Relaxed structures: Cr(110) on V-ended V2AlC(0001) (211 MAX structure)

The metal film is strained to fit the substrate, and the learned potential PET-MAD placed it. DFT then relaxed the substrate's upper half and the film's two nearest planes, with the rest of the film rigid.

The strained film alone (48 Cr atoms), relaxed in r2SCAN+rVV10:
48
Lattice="0 4.9883 0 -14.3999 0 0 0 0 30.2038" pbc="T T F"
Cr -10.743 0.731 18.587
Cr -3.543 0.731 18.587
Cr -13.143 1.563 18.587
Cr -5.943 1.563 18.587
Cr -8.343 2.394 18.587
Cr -1.143 2.394 18.587
Cr -10.743 3.225 18.587
Cr -3.543 3.225 18.587
Cr -13.143 4.057 18.587
Cr -5.943 4.057 18.587
Cr -8.343 4.888 18.587
Cr -1.143 4.888 18.587
Cr -14.343 0.731 20.677
Cr -7.143 0.731 20.677
Cr -9.543 1.563 20.677
Cr -2.344 1.563 20.677
Cr -11.943 2.394 20.677
Cr -4.743 2.394 20.677
Cr -14.343 3.225 20.677
Cr -7.143 3.225 20.677
Cr -9.543 4.057 20.677
Cr -2.343 4.057 20.677
Cr -11.943 4.888 20.677
Cr -4.743 4.888 20.677
Cr -10.744 0.731 22.774
Cr -3.544 0.731 22.774
Cr -13.144 1.563 22.774
Cr -5.944 1.563 22.774
Cr -8.344 2.394 22.774
Cr -1.144 2.394 22.774
Cr -10.744 3.225 22.774
Cr -3.544 3.225 22.774
Cr -13.144 4.057 22.774
Cr -5.944 4.057 22.774
Cr -8.344 4.888 22.774
Cr -1.144 4.888 22.774
Cr -14.343 0.731 24.857
Cr -7.144 0.731 24.857
Cr -9.544 1.563 24.857
Cr -2.344 1.563 24.857
Cr -11.944 2.394 24.857
Cr -4.744 2.394 24.857
Cr -14.344 3.225 24.857
Cr -7.144 3.225 24.857
Cr -9.544 4.057 24.857
Cr -2.344 4.057 24.857
Cr -11.944 4.888 24.857
Cr -4.744 4.888 24.857

The substrate's slab alone (20 Al, 20 C and 40 V atoms), relaxed in r2SCAN+rVV10:
80
Lattice="0 4.9883 0 -14.3999 0 0 0 0 30.2038" pbc="T T F"
Al -11.519 1.662 5.5
Al -8.639 1.662 5.5
Al -5.759 1.662 5.5
Al -2.879 1.662 5.5
Al 0.001 1.662 5.5
Al -12.959 4.156 5.5
Al -10.079 4.156 5.5
Al -7.199 4.156 5.5
Al -4.319 4.156 5.5
Al -1.439 4.156 5.5
V -12.96 0.832 7.651
V -10.08 0.832 7.651
V -7.2 0.832 7.651
V -4.32 0.832 7.651
V -1.44 0.832 7.651
V -11.52 3.326 7.651
V -8.64 3.326 7.651
V -5.76 3.326 7.651
V -2.88 3.326 7.651
V 0 3.326 7.651
C -11.52 0 8.779
C -8.64 0 8.779
C -5.76 0 8.779
C -2.88 0 8.779
C 0 0 8.779
C -12.96 2.494 8.779
C -10.08 2.494 8.779
C -7.2 2.494 8.779
C -4.32 2.494 8.779
C -1.44 2.494 8.779
V -11.52 1.663 9.905
V -8.64 1.663 9.905
V -5.76 1.663 9.905
V -2.88 1.663 9.905
V 0 1.663 9.905
V -12.96 4.157 9.905
V -10.08 4.157 9.905
V -7.2 4.157 9.905
V -4.32 4.157 9.905
V -1.44 4.157 9.905
Al -12.959 0.832 12.049
Al -10.08 0.832 12.049
Al -7.2 0.831 12.049
Al -4.32 0.831 12.05
Al -1.439 0.831 12.05
Al -11.52 3.325 12.05
Al -8.639 3.325 12.05
Al -5.76 3.326 12.049
Al -2.88 3.326 12.049
Al 0 3.325 12.049
V -14.394 1.663 14.21
V -11.518 1.66 14.211
V -8.641 1.659 14.211
V -5.765 1.663 14.209
V -2.881 1.664 14.209
V -12.965 4.157 14.209
V -10.081 4.158 14.209
V -7.194 4.157 14.21
V -4.318 4.154 14.211
V -1.441 4.153 14.211
C -5.758 0.001 15.355
C -2.879 0.002 15.355
C -0.001 0.001 15.355
C -12.958 2.495 15.355
C -10.079 2.496 15.355
C -7.202 2.495 15.355
C -4.32 2.492 15.353
C -1.439 2.493 15.352
C -11.52 4.986 15.353
C -8.639 4.987 15.352
V -12.961 0.827 16.419
V -10.079 0.828 16.425
V -7.196 0.829 16.422
V -4.319 0.833 16.41
V -1.442 0.839 16.41
V -14.395 3.323 16.422
V -11.519 3.327 16.41
V -8.642 3.333 16.41
V -5.761 3.321 16.419
V -2.879 3.322 16.425
